Relaxed structures from a DFT study of Al(C2H5)(hfac) adsorbed on Al-terminated θ-CuAl2(001)

They can include metastable forms and reference structures, such as a clean host or a free molecule. Learned potentials proposed many of the starting structures, and made any amorphous part.

A slab (Al81C7Cu30F6H6O2), relaxed in rev-vdW-DF2 with the first 60 atoms held:
132
Lattice="13.5152 0 0 0 13.5152 0 0 0 25" pbc="T T F"
Al 2.275 0.068 6
Al 5.474 0.428 6
Al 13.447 2.275 6
Al 3.131 2.635 6
Al 7.681 2.771 6
Al 10.88 3.131 6
Al 5.338 4.978 6
Al 8.537 5.338 6
Al 13.087 5.474 6
Al 2.771 5.834 6
Al 10.744 7.681 6
Al 0.428 8.041 6
Al 4.978 8.177 6
Al 8.177 8.537 6
Al 2.635 10.384 6
Al 5.834 10.744 6
Al 10.384 10.88 6
Al 0.068 11.24 6
Al 8.041 13.087 6
Al 11.24 13.447 6
Cu 0 0 7.218
Cu 9.461 1.352 7.218
Cu 5.406 2.703 7.218
Cu 1.352 4.055 7.218
Cu 10.812 5.406 7.218
Cu 6.758 6.758 7.218
Cu 2.703 8.109 7.218
Cu 12.164 9.461 7.218
Cu 8.109 10.812 7.218
Cu 4.055 12.164 7.218
Al 3.987 0.924 8.435
Al 7.186 1.284 8.435
Al 11.736 1.419 8.435
Al 1.419 1.779 8.435
Al 9.393 3.627 8.435
Al 12.591 3.987 8.435
Al 3.627 4.122 8.435
Al 6.826 4.482 8.435
Al 1.284 6.33 8.435
Al 4.482 6.69 8.435
Al 9.033 6.826 8.435
Al 12.232 7.186 8.435
Al 6.69 9.033 8.435
Al 9.889 9.393 8.435
Al 0.924 9.529 8.435
Al 4.122 9.889 8.435
Al 12.096 11.736 8.435
Al 1.779 12.096 8.435
Al 6.33 12.232 8.435
Al 9.529 12.591 8.435
Cu 0 0 9.653
Cu 9.461 1.352 9.653
Cu 5.406 2.703 9.653
Cu 1.352 4.055 9.653
Cu 10.812 5.406 9.653
Cu 6.758 6.758 9.653
Cu 2.703 8.109 9.653
Cu 12.164 9.461 9.653
Cu 8.109 10.812 9.653
Cu 4.055 12.164 9.653
Al 2.303 0.093 10.765
Al 3.137 2.613 10.784
Al 7.677 2.79 10.798
Al 10.917 3.127 10.8
Al 5.317 4.981 10.816
Al 8.516 5.325 10.812
Al 13.093 5.474 10.809
Al 2.778 5.817 10.82
Al 10.702 7.696 10.806
Al 0.407 8.009 10.805
Al 4.972 8.202 10.819
Al 8.156 8.543 10.847
Al 2.598 10.397 10.758
Al 5.822 10.73 10.84
Al 10.378 10.902 10.816
Al 0.071 11.248 10.803
Al 7.984 13.104 10.762
Al 11.24 13.431 10.812
Al 5.44 0.417 10.871
Al 13.469 2.269 10.866
Cu 0.022 0.025 12.138
Cu 9.486 1.364 12.105
Cu 1.366 3.996 12.149
Cu 10.798 5.416 12.118
Cu 6.725 6.767 12.138
Cu 2.669 8.096 12.131
Cu 12.142 9.471 12.129
Cu 8.087 10.815 12.122
Cu 4.065 12.122 12.084
Cu 5.374 2.654 12.162
Al 7.211 1.226 12.999
Al 1.789 1.649 13.036
Al 6.488 9.076 13.046
Al 0.9 9.635 13.015
Al 11.756 1.476 13.09
Al 9.337 3.649 13.069
Al 12.571 3.967 13.096
Al 3.637 4.13 13.109
Al 6.843 4.462 13.086
Al 1.225 6.29 13.089
Al 4.436 6.624 13.085
Al 9.021 6.872 13.089
Al 12.273 7.171 13.074
Al 9.856 9.355 13.092
Al 12.026 11.78 13.086
Al 1.792 12.119 13.055
Al 6.375 12.257 13.136
Al 9.515 12.6 13.082
Al 3.748 9.962 13.271
Al 4.268 0.67 13.506
O 5.875 12.052 14.947
O 3.88 10.218 15.19
Al 5.755 10.228 15.336
C 4.903 13.077 15.332
C 3.22 11.249 15.847
F 6.746 0.997 15.915
C 3.677 12.518 15.924
F 1.332 9.803 16.078
C 5.578 0.461 16.36
H 8.622 9.642 16.427
H 3.076 13.215 16.512
F 4.761 1.495 16.697
C 2.07 10.764 16.695
H 8.154 11.255 16.999
F 1.234 11.769 17.04
C 6.526 9.78 17.08
C 8.011 10.177 17.173
H 6.401 8.703 17.279
F 5.89 13.322 17.517
F 2.529 10.2 17.847
H 5.939 10.307 17.853
H 8.435 9.949 18.163

A slab (Al81C7Cu30F6H6O2), relaxed in rev-vdW-DF2 with the first 60 atoms held:
132
Lattice="13.5152 0 0 0 13.5152 0 0 0 25" pbc="T T F"
Al 2.275 0.068 6
Al 5.474 0.428 6
Al 13.447 2.275 6
Al 3.131 2.635 6
Al 7.681 2.771 6
Al 10.88 3.131 6
Al 5.338 4.978 6
Al 8.537 5.338 6
Al 13.087 5.474 6
Al 2.771 5.834 6
Al 10.744 7.681 6
Al 0.428 8.041 6
Al 4.978 8.177 6
Al 8.177 8.537 6
Al 2.635 10.384 6
Al 5.834 10.744 6
Al 10.384 10.88 6
Al 0.068 11.24 6
Al 8.041 13.087 6
Al 11.24 13.447 6
Cu 0 0 7.218
Cu 9.461 1.352 7.218
Cu 5.406 2.703 7.218
Cu 1.352 4.055 7.218
Cu 10.812 5.406 7.218
Cu 6.758 6.758 7.218
Cu 2.703 8.109 7.218
Cu 12.164 9.461 7.218
Cu 8.109 10.812 7.218
Cu 4.055 12.164 7.218
Al 3.987 0.924 8.435
Al 7.186 1.284 8.435
Al 11.736 1.419 8.435
Al 1.419 1.779 8.435
Al 9.393 3.627 8.435
Al 12.591 3.987 8.435
Al 3.627 4.122 8.435
Al 6.826 4.482 8.435
Al 1.284 6.33 8.435
Al 4.482 6.69 8.435
Al 9.033 6.826 8.435
Al 12.232 7.186 8.435
Al 6.69 9.033 8.435
Al 9.889 9.393 8.435
Al 0.924 9.529 8.435
Al 4.122 9.889 8.435
Al 12.096 11.736 8.435
Al 1.779 12.096 8.435
Al 6.33 12.232 8.435
Al 9.529 12.591 8.435
Cu 0 0 9.653
Cu 9.461 1.352 9.653
Cu 5.406 2.703 9.653
Cu 1.352 4.055 9.653
Cu 10.812 5.406 9.653
Cu 6.758 6.758 9.653
Cu 2.703 8.109 9.653
Cu 12.164 9.461 9.653
Cu 8.109 10.812 9.653
Cu 4.055 12.164 9.653
Al 2.281 0.068 10.809
Al 5.481 0.411 10.82
Al 13.405 2.29 10.807
Al 3.11 2.603 10.805
Al 7.675 2.796 10.82
Al 10.859 3.137 10.847
Al 5.301 4.991 10.757
Al 8.525 5.323 10.841
Al 13.081 5.496 10.816
Al 2.774 5.842 10.803
Al 10.687 7.698 10.762
Al 0.427 8.025 10.812
Al 5.006 8.202 10.765
Al 5.84 10.722 10.784
Al 10.38 10.899 10.798
Al 0.105 11.236 10.801
Al 8.02 13.091 10.816
Al 11.219 13.435 10.812
Al 8.143 8.526 10.871
Al 2.657 10.378 10.866
Cu 13.5 0.009 12.118
Cu 9.428 1.362 12.138
Cu 5.371 2.689 12.131
Cu 1.329 4.065 12.129
Cu 10.79 5.409 12.122
Cu 6.768 6.716 12.084
Cu 2.725 8.134 12.138
Cu 12.188 9.473 12.105
Cu 4.069 12.105 12.149
Cu 8.078 10.763 12.162
Al 9.193 3.67 13.048
Al 3.603 4.229 13.014
Al 9.914 9.334 12.999
Al 4.492 9.758 13.036
Al 3.928 0.884 13.089
Al 7.139 1.218 13.085
Al 11.724 1.466 13.089
Al 1.46 1.765 13.074
Al 12.559 3.95 13.093
Al 1.214 6.374 13.086
Al 4.495 6.713 13.055
Al 9.078 6.85 13.137
Al 12.219 7.194 13.082
Al 0.944 9.585 13.09
Al 12.04 11.758 13.07
Al 1.759 12.076 13.096
Al 6.34 12.239 13.109
Al 9.547 12.571 13.086
Al 6.452 4.555 13.269
Al 6.971 8.778 13.505
O 8.577 6.644 14.948
O 6.581 4.811 15.187
Al 8.457 4.821 15.338
C 7.604 7.669 15.331
C 5.92 5.841 15.844
C 6.377 7.11 15.921
F 9.446 9.105 15.916
F 4.036 4.39 16.073
C 8.276 8.57 16.359
H 11.314 4.234 16.469
H 5.775 7.808 16.508
C 4.77 5.357 16.689
F 7.459 9.605 16.691
H 10.838 5.847 17.035
F 3.929 6.36 17.027
C 9.209 4.373 17.09
C 10.692 4.769 17.206
H 9.079 3.296 17.288
F 8.585 7.919 17.518
F 5.226 4.799 17.846
H 8.61 4.901 17.854
H 11.101 4.539 18.202

A slab (Al81C7Cu30F6H6O2), relaxed in rev-vdW-DF2 with the first 60 atoms held:
132
Lattice="13.5152 0 0 0 13.5152 0 0 0 25" pbc="T T F"
Al 2.275 0.068 6
Al 5.474 0.428 6
Al 13.447 2.275 6
Al 3.131 2.635 6
Al 7.681 2.771 6
Al 10.88 3.131 6
Al 5.338 4.978 6
Al 8.537 5.338 6
Al 13.087 5.474 6
Al 2.771 5.834 6
Al 10.744 7.681 6
Al 0.428 8.041 6
Al 4.978 8.177 6
Al 8.177 8.537 6
Al 2.635 10.384 6
Al 5.834 10.744 6
Al 10.384 10.88 6
Al 0.068 11.24 6
Al 8.041 13.087 6
Al 11.24 13.447 6
Cu 0 0 7.218
Cu 9.461 1.352 7.218
Cu 5.406 2.703 7.218
Cu 1.352 4.055 7.218
Cu 10.812 5.406 7.218
Cu 6.758 6.758 7.218
Cu 2.703 8.109 7.218
Cu 12.164 9.461 7.218
Cu 8.109 10.812 7.218
Cu 4.055 12.164 7.218
Al 3.987 0.924 8.435
Al 7.186 1.284 8.435
Al 11.736 1.419 8.435
Al 1.419 1.779 8.435
Al 9.393 3.627 8.435
Al 12.591 3.987 8.435
Al 3.627 4.122 8.435
Al 6.826 4.482 8.435
Al 1.284 6.33 8.435
Al 4.482 6.69 8.435
Al 9.033 6.826 8.435
Al 12.232 7.186 8.435
Al 6.69 9.033 8.435
Al 9.889 9.393 8.435
Al 0.924 9.529 8.435
Al 4.122 9.889 8.435
Al 12.096 11.736 8.435
Al 1.779 12.096 8.435
Al 6.33 12.232 8.435
Al 9.529 12.591 8.435
Cu 0 0 9.653
Cu 9.461 1.352 9.653
Cu 5.406 2.703 9.653
Cu 1.352 4.055 9.653
Cu 10.812 5.406 9.653
Cu 6.758 6.758 9.653
Cu 2.703 8.109 9.653
Cu 12.164 9.461 9.653
Cu 8.109 10.812 9.653
Cu 4.055 12.164 9.653
Al 2.268 0.09 10.784
Al 3.103 2.61 10.765
Al 7.681 2.787 10.811
Al 10.938 3.114 10.763
Al 5.335 4.97 10.802
Al 8.543 5.316 10.816
Al 13.098 5.488 10.841
Al 2.809 5.82 10.757
Al 10.764 7.676 10.845
Al 0.434 8.016 10.819
Al 4.999 8.21 10.804
Al 8.218 8.523 10.807
Al 2.627 10.401 10.82
Al 5.828 10.745 10.809
Al 10.405 10.894 10.811
Al 0.089 11.237 10.816
Al 8.004 13.092 10.801
Al 11.245 13.43 10.8
Al 5.452 0.433 10.867
Al 13.481 2.286 10.871
Cu 9.437 1.339 12.106
Cu 5.383 2.677 12.137
Cu 1.339 4.096 12.085
Cu 10.832 5.402 12.121
Cu 6.78 6.748 12.129
Cu 2.738 8.123 12.13
Cu 12.196 9.452 12.137
Cu 8.124 10.803 12.118
Cu 4.04 12.223 12.15
Cu 0.033 0.05 12.164
Al 3.612 1.055 13.036
Al 11.713 1.482 13
Al 4.505 6.583 13.013
Al 12.428 7.143 13.043
Al 7.166 1.227 13.089
Al 9.401 3.619 13.079
Al 12.547 3.966 13.143
Al 3.614 4.099 13.055
Al 6.891 4.439 13.085
Al 9.066 6.865 13.091
Al 6.647 9.048 13.073
Al 9.902 9.348 13.089
Al 0.968 9.59 13.088
Al 4.18 9.929 13.09
Al 12.08 11.756 13.088
Al 1.767 12.084 13.108
Al 6.35 12.252 13.097
Al 9.586 12.568 13.07
Al 1.651 6.26 13.261
Al 1.134 2.041 13.512
O 13.041 4.175 14.963
O 1.526 6.006 15.171
C 0.504 3.151 15.341
Al 13.163 5.997 15.332
C 2.184 4.985 15.843
F 12.186 1.705 15.925
C 1.73 3.716 15.93
F 4.074 6.43 16.066
C 13.351 2.249 16.37
H 2.329 3.025 16.527
H 12.133 8.713 16.487
F 0.66 1.219 16.705
C 3.325 5.484 16.694
F 4.153 4.485 17.072
C 12.543 6.636 17.076
H 0.251 8.463 17.128
H 11.487 6.348 17.216
C 12.714 8.156 17.24
F 13.038 2.901 17.526
F 2.852 6.075 17.827
H 13.111 6.094 17.854
H 12.381 8.503 18.23
